Relaxed structures: Fd-3m ZnAl2O4(111) on R-3 MgTiO3(01-12)

2 cells of ZnAl2O4(111) on 2 of MgTiO3(01-12), with [1-10] along [01-1-1]; the film is strained by +2.2% and −4.5% in the plane and +0.7% along its normal. The learned potential PET-MAD placed the film on the substrate, for up to three pairs of terminations. DFT then relaxed up to 6 Å on each side of the interface, with the rest of the substrate held and the rest of the film rigid, and the same atoms of each slab alone.

The interface (32 Al, 20 Mg, 124 O, 20 Ti and 16 Zn atoms), relaxed in r2SCAN+rVV10:
212
Lattice="0 5.4458 0 -10.0892 0 0 0 0 50.4" pbc="T T F"
O -5.751 3.89 6.985
O -0.706 3.89 6.985
O -6.65 1.094 7.111
O -1.605 1.094 7.111
Mg -7.435 2.95 7.416
Mg -2.391 2.95 7.416
Ti -5.234 0.079 7.511
Ti -0.189 0.079 7.511
O -9.027 1.642 7.981
O -3.982 1.642 7.981
O -8.505 4.521 8.133
O -3.46 4.521 8.133
Ti -7.674 0.558 8.864
Ti -2.629 0.558 8.864
Mg -10.023 3.153 8.875
Mg -4.978 3.153 8.875
O -5.886 5.251 9.233
O -0.841 5.251 9.233
O -6.851 2.476 9.355
O -1.806 2.476 9.355
O -8.28 0.663 10.618
O -3.236 0.663 10.618
O -9.241 3.347 10.756
O -4.196 3.347 10.756
Ti -7.554 2.595 11.052
Ti -2.51 2.595 11.052
Mg -5.049 5.286 11.072
Mg -0.004 5.286 11.072
O -6.578 3.998 11.791
O -1.534 3.998 11.791
O -6.029 1.432 11.877
O -0.984 1.432 11.877
Mg -7.567 0.131 12.602
Mg -2.522 0.131 12.602
Ti -5.045 2.844 12.608
Ti 0 2.844 12.608
O -8.409 2.078 12.897
O -3.364 2.078 12.897
O -9.393 4.775 13.012
O -4.348 4.775 13.012
O -5.741 2.989 14.337
O -0.697 2.989 14.337
O -6.725 0.241 14.452
O -1.681 0.241 14.452
Mg -7.567 2.188 14.747
Mg -2.522 2.188 14.747
Ti -5.045 4.92 14.741
Ti 0 4.92 14.741
O -9.105 0.886 15.471
O -4.061 0.886 15.471
O -8.551 3.769 15.569
O -3.506 3.769 15.569
Mg -5.045 2.467 16.294
Mg 0 2.467 16.294
Ti -7.567 5.181 16.299
Ti -2.522 5.181 16.299
O -5.886 4.414 16.588
O -0.842 4.414 16.588
O -6.87 1.666 16.703
O -1.826 1.666 16.703
O -8.264 5.325 18.028
O -3.219 5.325 18.028
O -9.247 2.578 18.143
O -4.203 2.578 18.143
Ti -7.567 1.811 18.432
Ti -2.522 1.811 18.432
Mg -5.045 4.525 18.438
Mg 0 4.525 18.438
O -1.54 3.221 19.123
O -0.968 0.682 19.208
O -6.579 3.204 19.161
O -6.043 0.649 19.27
Mg -7.617 4.76 19.937
Mg -2.567 4.795 19.879
Ti -10.083 2.082 19.974
Ti -5.033 2.055 20.01
O -8.416 1.288 20.315
O -3.368 1.29 20.283
O -9.419 3.938 20.465
O -4.303 3.959 20.523
O -1.762 4.963 21.614
O -5.638 2.112 21.734
O -0.788 2.21 21.668
O -6.748 4.684 21.739
Mg -7.439 1.402 22.072
Ti -0.358 4.135 22.136
Mg -2.649 1.269 22.249
Ti -4.75 3.927 22.354
O -9.153 5.374 22.896
O -3.545 2.859 23.279
Ti -7.523 4.384 23.301
O -4.042 5.402 23.27
Mg -0.086 1.601 23.394
O -8.461 2.637 23.463
O -6.834 0.693 23.91
O -6.009 3.486 23.926
O -1.045 3.515 23.855
O -1.675 0.648 23.952
Mg -4.941 1.591 24.164
Ti -2.499 4.447 24.517
Al -7.87 1.639 25.031
Zn -1.276 1.59 25.674
Zn -6.175 4.349 25.736
O -9.451 1.563 25.973
O -2.237 3.1 26.14
O -4.372 4.322 26.096
O -4.717 1.572 26.209
O -7.27 2.833 26.224
O -2.218 0.071 26.264
O -7.3 0.321 26.302
O -9.726 4.298 26.34
Al -3.822 0.2 27.234
Al -3.822 2.945 27.186
Al -8.908 0.183 27.275
Al -6.353 1.573 27.328
Al -8.908 2.971 27.268
Al -1.285 4.283 27.274
O -8.081 1.593 28.231
O -2.984 4.271 28.241
O -5.43 2.821 28.349
O -0.393 0.101 28.387
O -5.423 0.332 28.365
O -3.241 1.578 28.36
O -0.398 3.031 28.371
O -8.277 4.295 28.451
Zn -1.432 1.566 29.067
Zn -6.446 4.298 29.068
Al -4.717 1.581 29.606
Al -9.78 4.295 29.623
Zn -8.076 1.577 30.171
Zn -3.025 4.298 30.16
O -6.248 1.57 30.836
O -1.203 4.293 30.836
O -9.068 0.083 30.862
O -4.031 0.343 30.86
O -4.023 2.806 30.862
O -9.075 3.066 30.86
O -1.428 1.571 30.996
O -6.473 4.294 30.996
Al -5.61 0.212 31.96
Al -0.563 0.212 31.96
Al -3.087 1.572 31.961
Al -5.608 2.935 31.96
Al -0.566 2.934 31.96
Al -8.132 4.295 31.961
O -4.745 1.574 32.925
O -9.789 4.297 32.925
O -7.186 0.079 33.061
O -2.148 0.339 33.059
O -10.015 1.577 33.084
O -2.142 2.802 33.061
O -7.192 3.061 33.059
O -4.97 4.3 33.084
Zn -8.187 1.57 33.744
Zn -3.142 4.293 33.744
Al -1.405 1.573 34.304
Al -6.449 4.296 34.304
Zn -4.713 1.576 34.864
Zn -9.757 4.298 34.864
O -5.705 0.083 35.549
O -0.668 0.343 35.548
O -2.885 1.57 35.523
O -0.66 2.806 35.549
O -5.712 3.066 35.548
O -7.929 4.293 35.523
O -8.154 1.571 35.683
O -3.11 4.294 35.683
Al -7.289 0.212 36.648
Al -2.247 0.212 36.647
Al -9.813 1.572 36.648
Al -7.292 2.934 36.647
Al -2.245 2.935 36.648
Al -4.768 4.295 36.648
O -1.382 1.574 37.613
O -6.426 4.297 37.613
O -3.823 0.079 37.748
O -8.874 0.339 37.746
O -8.868 2.802 37.748
O -3.829 3.061 37.746
O -6.652 1.577 37.772
O -1.607 4.3 37.772
Zn -4.813 1.57 38.499
Zn -9.882 4.293 38.471
Al -8.137 1.571 38.978
Al -3.143 4.293 39.022
Zn -1.446 1.57 39.521
Zn -6.406 4.293 39.577
O -2.391 0.092 40.218
O -7.497 0.312 40.206
O -9.706 1.57 40.178
O -7.498 2.829 40.207
O -2.39 3.048 40.215
O -4.605 4.292 40.194
O -4.903 1.569 40.392
O -9.923 4.293 40.47
Al -9.006 0.259 41.291
Al -9.005 2.882 41.29
Al -1.62 4.292 41.311
Al -6.547 1.569 41.441
Al -4.106 0.2 41.473
Al -4.107 2.94 41.475
O -8.255 1.569 42.28
O -3.15 4.293 42.297
O -5.695 0.288 42.357
O -3.443 1.57 42.439
O -5.695 2.848 42.359
O -0.579 0.118 42.546
O -0.579 3.019 42.54
O -8.446 4.293 42.573
Zn -1.726 1.569 42.778
Zn -6.58 4.291 42.93
Al -9.938 4.29 43.439

The strained slab of Fd-3m ZnAl2O4(111) alone (32 Al, 64 O and 16 Zn atoms), relaxed in r2SCAN+rVV10:
112
Lattice="0 5.4458 0 -10.0892 0 0 0 0 32" pbc="T T F"
Al -8.026 1.575 6.93
Zn -1.317 1.575 7.38
Zn -6.12 4.298 7.505
O -7.285 0.285 7.729
O -9.531 1.575 7.728
O -7.285 2.866 7.728
O -2.18 0.126 7.942
O -2.18 3.025 7.942
O -4.415 4.298 7.865
O -4.723 1.575 7.992
O -9.709 4.298 8.017
Al -3.775 0.219 8.848
Al -3.775 2.931 8.848
Al -1.33 4.298 8.886
Al -8.965 0.158 9.025
Al -6.237 1.575 9
Al -8.964 2.992 9.025
O -8.026 1.575 9.804
O -2.967 4.298 9.92
O -0.376 0.109 10.095
O -5.469 0.327 10.075
O -3.262 1.575 10.1
O -5.469 2.823 10.077
O -0.376 3.041 10.093
O -8.251 4.298 10.115
Zn -1.465 1.575 10.754
Zn -6.417 4.298 10.796
Al -4.719 1.575 11.299
Al -9.818 4.298 11.342
Zn -3.043 4.299 11.831
Zn -8.067 1.576 11.854
O -6.254 1.57 12.532
O -1.21 4.293 12.532
O -9.074 0.083 12.559
O -4.037 0.344 12.557
O -4.03 2.806 12.559
O -9.082 3.066 12.557
O -1.434 1.571 12.692
O -6.479 4.294 12.692
Al -5.616 0.212 13.656
Al -0.57 0.212 13.657
Al -3.093 1.572 13.657
Al -5.614 2.935 13.657
Al -0.572 2.935 13.656
Al -8.138 4.295 13.657
O -4.751 1.574 14.622
O -9.796 4.297 14.622
O -7.192 0.079 14.757
O -2.154 0.339 14.756
O -10.021 1.577 14.781
O -2.148 2.802 14.757
O -7.199 3.062 14.756
O -4.977 4.3 14.781
Zn -8.193 1.57 15.441
Zn -3.148 4.293 15.441
Al -1.411 1.573 16.001
Al -6.456 4.296 16.001
Zn -4.719 1.576 16.561
Zn -9.763 4.299 16.561
O -5.711 0.083 17.246
O -0.674 0.344 17.244
O -2.891 1.57 17.22
O -0.667 2.806 17.246
O -5.719 3.066 17.244
O -7.936 4.293 17.22
O -8.161 1.571 17.38
O -3.116 4.294 17.38
Al -7.296 0.212 18.344
Al -2.253 0.212 18.344
Al -9.819 1.572 18.345
Al -7.298 2.935 18.344
Al -2.251 2.935 18.344
Al -4.775 4.295 18.345
O -1.388 1.574 19.309
O -6.433 4.297 19.309
O -3.829 0.079 19.445
O -8.88 0.339 19.443
O -8.874 2.802 19.445
O -3.836 3.062 19.443
O -6.658 1.577 19.468
O -1.613 4.3 19.468
Zn -4.82 1.57 20.195
Zn -9.888 4.293 20.168
Al -8.144 1.571 20.675
Al -3.15 4.293 20.718
Zn -1.452 1.57 21.218
Zn -6.412 4.293 21.274
O -2.397 0.092 21.914
O -7.504 0.312 21.903
O -9.712 1.571 21.874
O -7.504 2.829 21.904
O -2.396 3.048 21.912
O -4.612 4.292 21.891
O -4.909 1.57 22.089
O -9.93 4.293 22.167
Al -9.012 0.259 22.987
Al -9.011 2.882 22.987
Al -1.627 4.292 23.008
Al -6.554 1.569 23.137
Al -4.112 0.2 23.17
Al -4.113 2.94 23.171
O -8.261 1.569 23.977
O -3.156 4.293 23.994
O -5.702 0.288 24.053
O -3.45 1.57 24.135
O -5.701 2.848 24.055
O -0.585 0.118 24.243
O -0.586 3.019 24.237
O -8.452 4.293 24.27
Zn -1.733 1.569 24.475
Zn -6.586 4.291 24.627
Al -9.944 4.29 25.136
